Relaxed structures from a DFT study of the fcc Rh(111) / 7.1 S atoms per nm² / fcc Rh(111) junction

They can include metastable forms and reference structures, such as a clean host or a free molecule. Learned potentials proposed many of the starting structures, and made any amorphous part.

The stack (Rh85S4), relaxed in r2SCAN under constraints:
89
Lattice="8.0623 0 0 -4.0312 6.9822 0 0 0 34" pbc="T T F"
Rh 0 1.552 6.5
Rh 2.687 1.552 6.5
Rh 5.375 1.552 6.5
Rh -1.344 3.879 6.5
Rh 1.344 3.879 6.5
Rh 4.031 3.879 6.5
Rh -2.687 6.206 6.5
Rh 0 6.206 6.5
Rh 2.687 6.206 6.5
Rh 1.344 0.776 8.694
Rh 4.031 0.776 8.694
Rh 6.719 0.776 8.694
Rh 0 3.103 8.694
Rh 2.687 3.103 8.694
Rh 5.375 3.103 8.694
Rh -1.344 5.431 8.694
Rh 1.344 5.431 8.694
Rh 4.031 5.431 8.694
Rh -1.342 2.327 10.844
Rh 1.343 2.325 10.827
Rh 4.042 2.334 10.849
Rh -2.676 4.647 10.896
Rh -0.002 4.657 10.881
Rh 2.698 4.654 10.866
Rh -1.335 6.956 10.861
Rh 1.345 6.978 10.853
Rh 4.043 6.96 10.855
Rh -0.004 1.538 12.983
Rh 2.681 1.552 12.952
Rh 5.381 1.556 13.018
Rh 1.344 3.836 13.006
Rh 2.701 6.213 13.036
Rh 4.036 3.837 13.14
Rh 0.058 6.172 13.136
Rh -1.326 3.855 13.184
Rh -2.622 6.206 13.152
Rh 6.697 0.941 15.28
Rh 3.822 0.98 15.282
Rh 1.272 2.242 15.282
S -0.878 3.187 15.279
S 3.385 3.284 15.279
Rh 3.906 5.516 15.287
S 1.172 6.103 15.261
S -2.314 6.934 15.278
Rh 4.041 3.838 17.42
Rh -1.323 3.859 17.372
Rh -2.62 6.21 17.406
Rh 0.063 6.173 17.416
Rh 5.38 1.557 17.546
Rh 2.703 6.217 17.531
Rh -0.001 1.544 17.582
Rh 2.68 1.558 17.616
Rh 1.349 3.839 17.559
Rh -1.341 2.335 19.709
Rh 1.344 2.328 19.734
Rh 4.045 2.34 19.706
Rh -2.673 4.651 19.651
Rh -0.001 4.658 19.667
Rh 2.701 4.655 19.688
Rh -4.013 6.961 19.695
Rh -1.329 6.952 19.688
Rh 1.347 6.98 19.695
Rh 1.345 0.775 21.886
Rh 4.03 0.78 21.905
Rh 6.716 0.776 21.889
Rh -0.004 3.11 21.91
Rh 2.692 3.109 21.909
Rh 5.377 3.103 21.888
Rh -1.336 5.432 21.88
Rh 1.347 5.439 21.882
Rh 4.035 5.43 21.89
Rh 0.005 1.552 24.065
Rh 2.692 1.552 24.065
Rh 5.379 1.552 24.065
Rh -1.339 3.879 24.065
Rh 1.348 3.879 24.065
Rh 4.036 3.879 24.065
Rh -2.683 6.207 24.065
Rh 0.005 6.207 24.065
Rh 2.692 6.207 24.065
Rh 0.005 0 26.259
Rh 2.692 0 26.259
Rh 5.379 0 26.259
Rh -1.339 2.328 26.259
Rh 1.348 2.328 26.259
Rh 4.036 2.328 26.259
Rh -2.683 4.655 26.259
Rh 0.005 4.655 26.259
Rh 2.692 4.655 26.259

The stack (Rh87S4), relaxed in r2SCAN under constraints:
91
Lattice="8.0623 0 0 -4.0312 6.9822 0 0 0 34" pbc="T T F"
Rh 0 1.552 6.5
Rh 2.687 1.552 6.5
Rh 5.375 1.552 6.5
Rh -1.344 3.879 6.5
Rh 1.344 3.879 6.5
Rh 4.031 3.879 6.5
Rh -2.687 6.206 6.5
Rh 0 6.206 6.5
Rh 2.687 6.206 6.5
Rh 1.344 0.776 8.694
Rh 4.031 0.776 8.694
Rh 6.719 0.776 8.694
Rh 0 3.103 8.694
Rh 2.687 3.103 8.694
Rh 5.375 3.103 8.694
Rh -1.344 5.431 8.694
Rh 1.344 5.431 8.694
Rh 4.031 5.431 8.694
Rh 2.688 0.012 10.858
Rh 5.381 0 10.859
Rh -1.336 2.335 10.859
Rh 1.354 2.322 10.857
Rh 4.023 2.322 10.858
Rh -2.677 4.657 10.858
Rh 0.005 4.657 10.854
Rh 2.691 4.658 10.859
Rh 4.026 6.979 10.869
Rh 0.004 1.545 13.029
Rh 5.394 1.559 13.008
Rh 1.35 3.877 13.018
Rh 4.048 3.89 13.009
Rh -2.692 6.212 13.029
Rh 0.001 6.212 13.017
Rh -1.336 3.883 13.051
Rh 2.658 6.189 13.108
Rh 2.695 1.556 13.177
Rh 4.99 0.304 15.306
Rh 1.122 0.648 15.284
Rh 0.072 3.12 15.293
Rh 5.301 3.06 15.329
Rh 2.76 4.169 15.307
Rh -1.296 5.484 15.292
S 3.214 1.855 15.439
S 6.975 1.286 15.984
S 0.863 5.153 16.005
S 4.598 5.402 15.985
Rh 2.902 1.675 17.739
Rh 0.223 1.674 17.813
Rh 5.566 1.671 17.805
Rh -1.157 3.985 17.808
Rh 1.556 3.975 17.827
Rh 4.232 3.984 17.806
Rh -2.469 6.335 17.814
Rh 0.19 6.341 17.828
Rh 2.892 6.323 17.863
Rh 0.22 0.126 20.02
Rh 2.892 0.127 20.03
Rh 5.565 0.125 20.024
Rh -1.139 2.449 20.008
Rh 1.556 2.44 20.03
Rh 4.227 2.44 20.022
Rh -2.479 4.771 20.009
Rh 0.195 4.768 20.023
Rh 2.892 4.756 20.023
Rh 1.534 0.885 22.227
Rh 4.237 0.888 22.23
Rh 6.918 0.891 22.212
Rh 0.196 3.216 22.213
Rh 2.889 3.224 22.231
Rh 5.575 3.218 22.21
Rh -1.147 5.543 22.213
Rh 1.54 5.542 22.215
Rh 4.231 5.543 22.213
Rh 0.201 1.667 24.388
Rh 2.888 1.667 24.388
Rh 5.575 1.667 24.388
Rh -1.143 3.994 24.388
Rh 1.544 3.994 24.388
Rh 4.232 3.994 24.388
Rh -2.487 6.321 24.388
Rh 0.201 6.321 24.388
Rh 2.888 6.321 24.388
Rh 0.201 0.115 26.583
Rh 2.888 0.115 26.583
Rh 5.575 0.115 26.583
Rh -1.143 2.442 26.583
Rh 1.544 2.442 26.583
Rh 4.232 2.442 26.583
Rh -2.487 4.77 26.583
Rh 0.201 4.77 26.583
Rh 2.888 4.77 26.583

The stack (Rh88S4), relaxed in r2SCAN under constraints:
92
Lattice="8.0623 0 0 -4.0312 6.9822 0 0 0 34" pbc="T T F"
Rh 0 1.552 6.5
Rh 2.687 1.552 6.5
Rh 5.375 1.552 6.5
Rh -1.344 3.879 6.5
Rh 1.344 3.879 6.5
Rh 4.031 3.879 6.5
Rh -2.687 6.206 6.5
Rh 0 6.206 6.5
Rh 2.687 6.206 6.5
Rh 1.344 0.776 8.694
Rh 4.031 0.776 8.694
Rh 6.719 0.776 8.694
Rh 0 3.103 8.694
Rh 2.687 3.103 8.694
Rh 5.375 3.103 8.694
Rh -1.344 5.431 8.694
Rh 1.344 5.431 8.694
Rh 4.031 5.431 8.694
Rh 2.699 0.007 10.832
Rh 8.051 0.007 10.832
Rh 5.375 4.64 10.832
Rh 5.375 0 10.881
Rh 1.344 2.309 10.867
Rh 4.032 2.327 10.882
Rh 6.717 2.327 10.882
Rh -0.015 4.664 10.867
Rh 2.703 4.664 10.867
Rh -2.687 6.206 12.909
Rh 1.344 3.878 13.008
Rh 0 1.55 13.123
Rh 2.688 1.551 13.123
Rh 5.375 1.551 13.13
Rh -1.345 3.88 13.124
Rh 4.033 3.88 13.124
Rh -0.001 6.208 13.123
Rh 2.688 6.208 13.123
S -0.505 2.809 14.961
S 3.191 2.811 14.962
S 1.342 6.014 14.961
S -2.689 6.207 15.051
Rh 4.02 0.769 15.686
Rh 6.728 0.766 15.686
Rh 1.342 1.231 15.696
Rh 5.376 3.114 15.683
Rh -0.951 5.202 15.696
Rh 3.638 5.2 15.696
Rh 1.342 3.88 15.772
Rh 2.689 0.002 17.921
Rh 5.374 0.013 17.941
Rh 8.059 0.001 17.922
Rh 4.04 2.323 17.94
Rh 6.708 2.322 17.94
Rh 5.374 4.652 17.918
Rh 1.343 2.37 18.047
Rh 0.035 4.635 18.045
Rh 2.65 4.635 18.046
Rh -0.007 1.547 20.14
Rh 2.693 1.547 20.14
Rh 5.374 1.552 20.148
Rh -1.352 3.876 20.14
Rh 4.038 3.876 20.14
Rh -2.688 6.206 20.11
Rh -0.002 6.215 20.142
Rh 2.687 6.215 20.142
Rh 1.343 3.881 20.204
Rh 1.343 0.775 22.348
Rh 4.03 0.779 22.34
Rh 6.718 0.779 22.34
Rh 5.374 3.106 22.34
Rh -1.348 5.435 22.348
Rh 4.034 5.435 22.348
Rh -0.008 3.102 22.354
Rh 2.694 3.102 22.354
Rh 1.343 5.442 22.353
Rh -0.001 0.002 24.521
Rh 2.687 0.002 24.521
Rh 5.374 0.002 24.521
Rh -1.344 2.329 24.521
Rh 1.343 2.329 24.521
Rh 4.03 2.329 24.521
Rh -2.688 4.656 24.521
Rh -0.001 4.656 24.521
Rh 2.687 4.656 24.521
Rh -0.001 1.553 26.715
Rh 2.687 1.553 26.715
Rh 5.374 1.553 26.715
Rh -1.344 3.881 26.715
Rh 1.343 3.881 26.715
Rh 4.03 3.881 26.715
Rh -2.688 6.208 26.715
Rh -0.001 6.208 26.715
Rh 2.687 6.208 26.715

The stack (Rh90S4), relaxed in r2SCAN under constraints:
94
Lattice="8.0623 0 0 -4.0312 6.9822 0 0 0 34" pbc="T T F"
Rh 0 1.552 6.5
Rh 2.687 1.552 6.5
Rh 5.375 1.552 6.5
Rh -1.344 3.879 6.5
Rh 1.344 3.879 6.5
Rh 4.031 3.879 6.5
Rh -2.687 6.206 6.5
Rh 0 6.206 6.5
Rh 2.687 6.206 6.5
Rh 1.344 0.776 8.694
Rh 4.031 0.776 8.694
Rh 6.719 0.776 8.694
Rh 0 3.103 8.694
Rh 2.687 3.103 8.694
Rh 5.375 3.103 8.694
Rh -1.344 5.431 8.694
Rh 1.344 5.431 8.694
Rh 4.031 5.431 8.694
Rh 4.036 2.331 10.846
Rh -1.349 6.979 10.842
Rh 5.376 0 10.873
Rh 1.342 2.328 10.863
Rh 6.719 2.325 10.879
Rh 0.002 4.652 10.864
Rh 2.693 4.656 10.868
Rh 5.373 4.654 10.884
Rh 4.028 6.978 10.868
Rh 2.696 1.555 13.017
Rh 1.343 3.877 13.04
Rh 0.001 6.204 13.036
Rh -0.005 1.555 13.056
Rh 5.38 1.559 13.063
Rh -1.351 3.876 13.061
Rh 4.041 3.88 13.08
Rh -2.69 6.201 13.057
Rh 2.69 6.213 13.066
Rh 1.387 0.813 15.24
Rh 3.98 0.751 15.225
Rh 0.02 3.106 15.277
Rh 2.665 3.069 15.256
Rh 1.314 5.434 15.262
Rh -1.323 5.47 15.269
Rh 6.715 0.784 15.371
Rh 5.369 3.122 15.403
Rh 4.042 5.411 15.403
S 0.209 0.128 16.974
S 5.142 1.42 16.974
S -1.166 4.029 16.974
S 2.506 4.514 16.974
Rh 5.368 3.121 18.546
Rh 4.041 5.41 18.545
Rh 6.714 0.784 18.578
Rh 1.386 0.813 18.709
Rh 3.98 0.751 18.723
Rh 0.02 3.106 18.672
Rh 2.664 3.069 18.692
Rh 1.313 5.434 18.687
Rh -1.324 5.47 18.679
Rh -0.006 1.554 20.892
Rh 2.695 1.555 20.931
Rh 5.38 1.559 20.885
Rh -1.352 3.875 20.887
Rh 1.342 3.877 20.908
Rh 4.04 3.879 20.868
Rh -2.691 6.201 20.892
Rh 0 6.203 20.913
Rh 2.689 6.213 20.882
Rh 5.376 0 23.076
Rh 1.342 2.328 23.086
Rh 4.035 2.331 23.102
Rh 6.718 2.325 23.069
Rh 0.002 4.652 23.084
Rh 2.693 4.655 23.08
Rh 5.372 4.653 23.064
Rh -1.35 6.979 23.106
Rh 4.027 6.978 23.08
Rh 1.343 0.776 25.254
Rh 4.031 0.776 25.254
Rh 6.718 0.776 25.254
Rh 0 3.103 25.254
Rh 2.687 3.103 25.254
Rh 5.374 3.103 25.254
Rh -1.344 5.43 25.254
Rh 1.343 5.43 25.254
Rh 4.031 5.43 25.254
Rh 0 1.551 27.448
Rh 2.687 1.551 27.448
Rh 5.374 1.551 27.448
Rh -1.344 3.879 27.448
Rh 1.343 3.879 27.448
Rh 4.031 3.879 27.448
Rh -2.688 6.206 27.448
Rh 0 6.206 27.448
Rh 2.687 6.206 27.448

One of the parted halves (Rh50S4), relaxed in r2SCAN with the first 18 atoms held:
54
Lattice="8.0623 0 0 -4.0312 6.9822 0 0 0 34" pbc="T T F"
Rh 0.073 1.534 24.234
Rh 2.761 1.534 24.234
Rh 5.448 1.534 24.234
Rh -1.271 3.862 24.234
Rh 1.417 3.862 24.234
Rh 4.104 3.862 24.234
Rh -2.614 6.189 24.234
Rh 0.073 6.189 24.234
Rh 2.761 6.189 24.234
Rh -1.271 2.31 26.429
Rh 1.417 2.31 26.429
Rh 4.104 2.31 26.429
Rh -2.614 4.637 26.429
Rh 0.073 4.637 26.429
Rh 2.761 4.637 26.429
Rh -3.958 6.965 26.429
Rh -1.271 6.965 26.429
Rh 1.417 6.965 26.429
S 2.274 4.79 14.237
Rh 0.346 3.918 15.243
S 4.598 1.473 15.334
S 0.832 1.641 15.434
Rh 2.829 2.857 15.441
Rh 2.634 0.08 15.485
S -1.75 4.821 15.474
Rh 4.116 5.326 15.5
Rh 1.458 6.431 15.556
Rh 5.452 1.526 17.456
Rh -1.292 3.886 17.518
Rh 0.086 1.543 17.571
Rh 1.421 3.881 17.703
Rh 4.093 3.854 17.71
Rh -2.635 6.218 17.742
Rh 0.039 6.188 17.744
Rh 2.8 6.192 17.733
Rh 2.77 1.532 17.791
Rh -1.278 2.318 19.797
Rh 0.064 0.014 19.861
Rh 5.45 0.001 19.86
Rh 1.404 2.319 19.869
Rh 4.131 2.316 19.858
Rh -2.61 4.627 19.86
Rh 0.065 4.627 19.852
Rh 2.758 4.645 19.861
Rh -1.26 6.96 19.906
Rh 1.414 0.766 22.074
Rh 4.104 0.756 22.081
Rh 6.79 0.758 22.053
Rh 0.07 3.085 22.058
Rh 2.767 3.085 22.055
Rh 5.45 3.086 22.056
Rh -1.268 5.404 22.071
Rh 1.422 5.41 22.057
Rh 4.109 5.416 22.065

One of the parted halves (Rh41S4), relaxed in r2SCAN with the first 18 atoms held:
45
Lattice="8.0623 0 0 -4.0312 6.9822 0 0 0 34" pbc="T T F"
Rh 0 1.552 6.5
Rh 2.687 1.552 6.5
Rh 5.375 1.552 6.5
Rh -1.344 3.879 6.5
Rh 1.344 3.879 6.5
Rh 4.031 3.879 6.5
Rh -2.687 6.206 6.5
Rh 0 6.206 6.5
Rh 2.687 6.206 6.5
Rh 1.344 0.776 8.694
Rh 4.031 0.776 8.694
Rh 6.719 0.776 8.694
Rh 0 3.103 8.694
Rh 2.687 3.103 8.694
Rh 5.375 3.103 8.694
Rh -1.344 5.431 8.694
Rh 1.344 5.431 8.694
Rh 4.031 5.431 8.694
Rh 1.33 2.317 10.845
Rh 0.002 4.643 10.842
Rh -1.35 6.974 10.847
Rh 5.378 0.003 10.902
Rh 4.043 2.322 10.859
Rh 6.716 2.301 10.89
Rh 5.367 4.644 10.855
Rh 2.687 4.661 10.856
Rh 4.012 6.977 10.881
Rh 2.687 1.531 12.952
Rh 1.314 3.846 12.993
Rh -1.315 3.871 12.999
Rh 4.024 3.881 13.013
Rh -2.674 6.195 13.02
Rh -0.03 6.186 13.02
Rh 0.005 1.524 13.156
Rh 2.667 6.173 13.21
Rh 5.373 1.546 13.271
Rh 2.547 2.991 15.219
Rh 5.423 3.568 15.194
S 2.184 5.229 15.246
Rh 2.729 0.204 15.315
S 0.733 1.409 15.301
Rh 0.002 4.702 15.257
S 4.501 1.57 15.383
Rh 4.293 6.094 15.455
S -1.849 5.238 16.485

One of the parted halves (Rh41S3), relaxed in r2SCAN with the first 18 atoms held:
44
Lattice="8.0623 0 0 -4.0312 6.9822 0 0 0 34" pbc="T T F"
Rh 0 1.552 6.5
Rh 2.687 1.552 6.5
Rh 5.375 1.552 6.5
Rh -1.344 3.879 6.5
Rh 1.344 3.879 6.5
Rh 4.031 3.879 6.5
Rh -2.687 6.206 6.5
Rh 0 6.206 6.5
Rh 2.687 6.206 6.5
Rh 1.344 0.776 8.694
Rh 4.031 0.776 8.694
Rh 6.719 0.776 8.694
Rh 0 3.103 8.694
Rh 2.687 3.103 8.694
Rh 5.375 3.103 8.694
Rh -1.344 5.431 8.694
Rh 1.344 5.431 8.694
Rh 4.031 5.431 8.694
Rh 2.684 0 10.846
Rh -0.002 4.651 10.85
Rh 1.322 2.317 10.856
Rh 4.033 2.329 10.865
Rh 6.706 2.306 10.874
Rh 5.364 4.648 10.856
Rh 2.686 4.656 10.861
Rh 1.332 6.978 10.89
Rh 4.006 6.981 10.871
Rh 2.636 1.553 12.999
Rh 1.326 3.828 13.016
Rh -1.328 3.861 12.993
Rh 4.053 3.891 13.036
Rh -2.691 6.233 12.991
Rh -0.041 6.186 13.019
Rh -0.04 1.527 13.077
Rh 5.354 1.519 13.227
Rh 2.646 6.197 13.201
Rh 2.694 0.014 15.212
Rh 2.697 3.057 15.175
Rh 5.584 3.351 15.234
Rh -0.032 4.644 15.216
S 2.093 5.264 15.24
Rh 4.335 5.562 15.232
S 4.359 1.468 15.312
S -1.854 5.168 16.531

One of the parted halves (Rh45S), relaxed in r2SCAN with the first 18 atoms held:
46
Lattice="8.0623 0 0 -4.0312 6.9822 0 0 0 34" pbc="T T F"
Rh 0.073 1.534 24.234
Rh 2.761 1.534 24.234
Rh 5.448 1.534 24.234
Rh -1.271 3.862 24.234
Rh 1.417 3.862 24.234
Rh 4.104 3.862 24.234
Rh -2.614 6.189 24.234
Rh 0.073 6.189 24.234
Rh 2.761 6.189 24.234
Rh -1.271 2.31 26.429
Rh 1.417 2.31 26.429
Rh 4.104 2.31 26.429
Rh -2.614 4.637 26.429
Rh 0.073 4.637 26.429
Rh 2.761 4.637 26.429
Rh -3.958 6.965 26.429
Rh -1.271 6.965 26.429
Rh 1.417 6.965 26.429
S 4.103 0.766 16.04
Rh 2.724 1.556 17.621
Rh 5.483 1.556 17.621
Rh 0.072 6.158 17.623
Rh 0.072 1.542 17.723
Rh -1.269 3.863 17.722
Rh 1.413 3.863 17.722
Rh 4.103 3.899 17.71
Rh -2.646 6.174 17.713
Rh 2.79 6.175 17.713
Rh -1.269 2.313 19.867
Rh 1.414 2.313 19.867
Rh 4.104 2.304 19.864
Rh -2.611 4.636 19.859
Rh 0.072 4.635 19.865
Rh 2.755 4.636 19.859
Rh -3.959 6.972 19.86
Rh -1.265 6.97 19.862
Rh 1.41 6.97 19.862
Rh 1.414 0.759 22.048
Rh 4.104 0.758 22.046
Rh 6.794 0.759 22.048
Rh 2.757 3.088 22.048
Rh 5.45 3.088 22.048
Rh -1.271 5.409 22.048
Rh 1.417 5.409 22.048
Rh 0.073 3.086 22.101
Rh 4.104 5.413 22.052

One of the parted halves (Rh41S4), relaxed in r2SCAN with the first 18 atoms held:
45
Lattice="8.0623 0 0 -4.0312 6.9822 0 0 0 34" pbc="T T F"
Rh 0 1.552 6.5
Rh 2.687 1.552 6.5
Rh 5.375 1.552 6.5
Rh -1.344 3.879 6.5
Rh 1.344 3.879 6.5
Rh 4.031 3.879 6.5
Rh -2.687 6.206 6.5
Rh 0 6.206 6.5
Rh 2.687 6.206 6.5
Rh 1.344 0.776 8.694
Rh 4.031 0.776 8.694
Rh 6.719 0.776 8.694
Rh 0 3.103 8.694
Rh 2.687 3.103 8.694
Rh 5.375 3.103 8.694
Rh -1.344 5.431 8.694
Rh 1.344 5.431 8.694
Rh 4.031 5.431 8.694
Rh 4.024 2.32 10.847
Rh 2.673 4.645 10.846
Rh 1.346 6.971 10.842
Rh -0.001 0.007 10.855
Rh -1.341 2.331 10.902
Rh 1.324 2.323 10.881
Rh -2.676 4.65 10.858
Rh -0.003 4.63 10.89
Rh -1.352 6.972 10.854
Rh 2.701 1.541 13.02
Rh 5.344 1.533 13.02
Rh 4.029 3.859 12.952
Rh -2.696 6.21 13.011
Rh 0.029 6.2 13
Rh 2.656 6.174 12.993
Rh -0.022 1.52 13.21
Rh 1.348 3.853 13.156
Rh -1.347 3.874 13.27
S 7.558 0.579 15.249
Rh 3.893 5.321 15.219
Rh -1.298 5.901 15.193
Rh 5.376 0.051 15.258
Rh 4.074 2.535 15.317
S 2.078 3.742 15.3
S -2.218 3.903 15.382
Rh 1.605 1.446 15.454
S 3.524 0.589 16.483

One of the parted halves (Rh45), relaxed in r2SCAN with the first 18 atoms held:
45
Lattice="8.0623 0 0 -4.0312 6.9822 0 0 0 34" pbc="T T F"
Rh 0.073 1.534 24.234
Rh 2.761 1.534 24.234
Rh 5.448 1.534 24.234
Rh -1.271 3.862 24.234
Rh 1.417 3.862 24.234
Rh 4.104 3.862 24.234
Rh -2.614 6.189 24.234
Rh 0.073 6.189 24.234
Rh 2.761 6.189 24.234
Rh -1.271 2.31 26.429
Rh 1.417 2.31 26.429
Rh 4.104 2.31 26.429
Rh -2.614 4.637 26.429
Rh 0.073 4.637 26.429
Rh 2.761 4.637 26.429
Rh -3.958 6.965 26.429
Rh -1.271 6.965 26.429
Rh 1.417 6.965 26.429
Rh 0.073 1.538 17.706
Rh 2.761 1.537 17.708
Rh 5.45 1.536 17.706
Rh -1.271 3.864 17.706
Rh 1.419 3.864 17.708
Rh 4.105 3.866 17.707
Rh -2.613 6.191 17.706
Rh 0.075 6.194 17.706
Rh 2.761 6.191 17.705
Rh -1.269 2.311 19.858
Rh 1.417 2.311 19.858
Rh 4.105 2.312 19.859
Rh -2.614 4.639 19.858
Rh 0.074 4.639 19.858
Rh 2.761 4.638 19.859
Rh -3.957 6.966 19.858
Rh -1.269 6.966 19.857
Rh 1.417 6.965 19.858
Rh 1.418 0.759 22.049
Rh 4.104 0.759 22.049
Rh 6.791 0.759 22.049
Rh 0.073 3.086 22.049
Rh 2.76 3.086 22.05
Rh 5.449 3.086 22.049
Rh -1.271 5.414 22.049
Rh 1.417 5.414 22.049
Rh 4.105 5.414 22.049

One of the parted halves (Rh41S3), relaxed in r2SCAN with the first 18 atoms held:
44
Lattice="8.0623 0 0 -4.0312 6.9822 0 0 0 34" pbc="T T F"
Rh 0 1.552 6.5
Rh 2.687 1.552 6.5
Rh 5.375 1.552 6.5
Rh -1.344 3.879 6.5
Rh 1.344 3.879 6.5
Rh 4.031 3.879 6.5
Rh -2.687 6.206 6.5
Rh 0 6.206 6.5
Rh 2.687 6.206 6.5
Rh 1.344 0.776 8.694
Rh 4.031 0.776 8.694
Rh 6.719 0.776 8.694
Rh 0 3.103 8.694
Rh 2.687 3.103 8.694
Rh 5.375 3.103 8.694
Rh -1.344 5.431 8.694
Rh 1.344 5.431 8.694
Rh 4.031 5.431 8.694
Rh 4.027 2.327 10.845
Rh 8.061 0 10.86
Rh 1.319 2.326 10.87
Rh 6.706 2.323 10.89
Rh -0.012 4.632 10.874
Rh 2.665 4.644 10.856
Rh -2.686 4.656 10.866
Rh -1.354 6.975 10.856
Rh 1.342 6.978 10.85
Rh 5.332 1.532 13.018
Rh 2.684 1.578 12.991
Rh 3.98 3.877 12.995
Rh -2.666 6.218 13.035
Rh 0.014 6.187 12.994
Rh 2.67 6.155 13.02
Rh 1.304 3.853 13.078
Rh -0.041 1.54 13.193
Rh -1.363 3.846 13.232
S 7.463 0.582 15.222
Rh 1.64 0.925 15.231
Rh 4.044 2.35 15.212
Rh 4.05 5.364 15.174
Rh -1.148 5.69 15.235
Rh 1.299 6.969 15.216
S 5.724 3.786 15.325
S 3.511 0.525 16.53

One of the parted halves (Rh45S), relaxed in r2SCAN with the first 18 atoms held:
46
Lattice="8.0623 0 0 -4.0312 6.9822 0 0 0 34" pbc="T T F"
Rh 0.073 1.534 24.234
Rh 2.761 1.534 24.234
Rh 5.448 1.534 24.234
Rh -1.271 3.862 24.234
Rh 1.417 3.862 24.234
Rh 4.104 3.862 24.234
Rh -2.614 6.189 24.234
Rh 0.073 6.189 24.234
Rh 2.761 6.189 24.234
Rh -1.271 2.31 26.429
Rh 1.417 2.31 26.429
Rh 4.104 2.31 26.429
Rh -2.614 4.637 26.429
Rh 0.073 4.637 26.429
Rh 2.761 4.637 26.429
Rh -3.958 6.965 26.429
Rh -1.271 6.965 26.429
Rh 1.417 6.965 26.429
S 2.76 4.642 16.06
Rh 1.37 3.84 17.623
Rh 4.151 3.84 17.623
Rh 2.761 6.247 17.623
Rh 0.074 1.538 17.709
Rh 2.76 1.514 17.725
Rh 5.447 1.538 17.709
Rh -1.271 3.868 17.711
Rh -2.592 6.205 17.724
Rh 0.051 6.205 17.724
Rh -1.271 2.311 19.868
Rh 1.421 2.319 19.858
Rh 4.101 2.319 19.858
Rh -2.622 4.637 19.858
Rh 0.081 4.637 19.858
Rh 2.761 4.64 19.883
Rh -3.964 6.959 19.858
Rh -1.27 6.966 19.868
Rh 1.422 6.959 19.858
Rh 6.792 0.759 22.05
Rh 0.072 3.086 22.049
Rh 5.449 3.086 22.049
Rh 1.421 0.756 22.063
Rh 4.101 0.756 22.063
Rh 2.761 3.081 22.05
Rh -1.271 5.419 22.064
Rh 1.412 5.416 22.05
Rh 4.109 5.416 22.05

One of the parted halves (Rh36S), relaxed in r2SCAN with the first 18 atoms held:
37
Lattice="8.0623 0 0 -4.0312 6.9822 0 0 0 34" pbc="T T F"
Rh 0 1.552 6.5
Rh 2.687 1.552 6.5
Rh 5.375 1.552 6.5
Rh -1.344 3.879 6.5
Rh 1.344 3.879 6.5
Rh 4.031 3.879 6.5
Rh -2.687 6.206 6.5
Rh 0 6.206 6.5
Rh 2.687 6.206 6.5
Rh 1.344 0.776 8.694
Rh 4.031 0.776 8.694
Rh 6.719 0.776 8.694
Rh 0 3.103 8.694
Rh 2.687 3.103 8.694
Rh 5.375 3.103 8.694
Rh -1.344 5.431 8.694
Rh 1.344 5.431 8.694
Rh 4.031 5.431 8.694
Rh 5.375 0 10.837
Rh 1.344 2.327 10.832
Rh 5.375 4.653 10.839
Rh 0.002 0.006 10.851
Rh 2.686 0.006 10.851
Rh -1.336 2.324 10.851
Rh 4.024 2.324 10.851
Rh 0.006 4.649 10.851
Rh 2.682 4.649 10.851
Rh 5.375 1.554 13.013
Rh -1.367 3.894 12.994
Rh 4.055 3.893 12.995
Rh -2.688 6.179 12.994
Rh 0.002 6.21 13.011
Rh 2.685 6.21 13.011
Rh -0.041 1.529 13.095
Rh 2.728 1.529 13.095
Rh 1.343 3.931 13.1
S 1.344 2.329 14.666

One of the parted halves (Rh50S3), relaxed in r2SCAN with the first 18 atoms held:
53
Lattice="8.0623 0 0 -4.0312 6.9822 0 0 0 34" pbc="T T F"
Rh 0.073 1.534 24.234
Rh 2.761 1.534 24.234
Rh 5.448 1.534 24.234
Rh -1.271 3.862 24.234
Rh 1.417 3.862 24.234
Rh 4.104 3.862 24.234
Rh -2.614 6.189 24.234
Rh 0.073 6.189 24.234
Rh 2.761 6.189 24.234
Rh -1.271 2.31 26.429
Rh 1.417 2.31 26.429
Rh 4.104 2.31 26.429
Rh -2.614 4.637 26.429
Rh 0.073 4.637 26.429
Rh 2.761 4.637 26.429
Rh -3.958 6.965 26.429
Rh -1.271 6.965 26.429
Rh 1.417 6.965 26.429
S -0.721 4.923 14.255
S 2.125 1.952 15.307
Rh 1.128 5.701 15.412
Rh 0.202 3.128 15.488
Rh 3.013 3.968 15.519
Rh -1.347 6.791 15.499
Rh -2.533 4.472 15.606
S 6.348 0.607 15.795
Rh 2.801 6.173 17.535
Rh 5.438 1.546 17.631
Rh 2.753 1.551 17.558
Rh 0.076 1.549 17.659
Rh -1.227 3.837 17.728
Rh 1.406 3.902 17.713
Rh -2.639 6.165 17.683
Rh 0.027 6.207 17.718
Rh 4.144 3.836 17.766
Rh 1.421 2.311 19.846
Rh -3.957 6.96 19.841
Rh -1.271 2.295 19.861
Rh 4.096 2.299 19.861
Rh -2.617 4.634 19.883
Rh 0.079 4.648 19.866
Rh 2.763 4.643 19.871
Rh -1.275 6.976 19.852
Rh 1.42 6.967 19.858
Rh 1.41 0.757 22.06
Rh 4.105 0.755 22.054
Rh 6.795 0.754 22.06
Rh 0.073 3.081 22.057
Rh 2.749 3.08 22.073
Rh 5.449 3.078 22.056
Rh -1.267 5.414 22.073
Rh 1.422 5.415 22.058
Rh 4.112 5.409 22.072
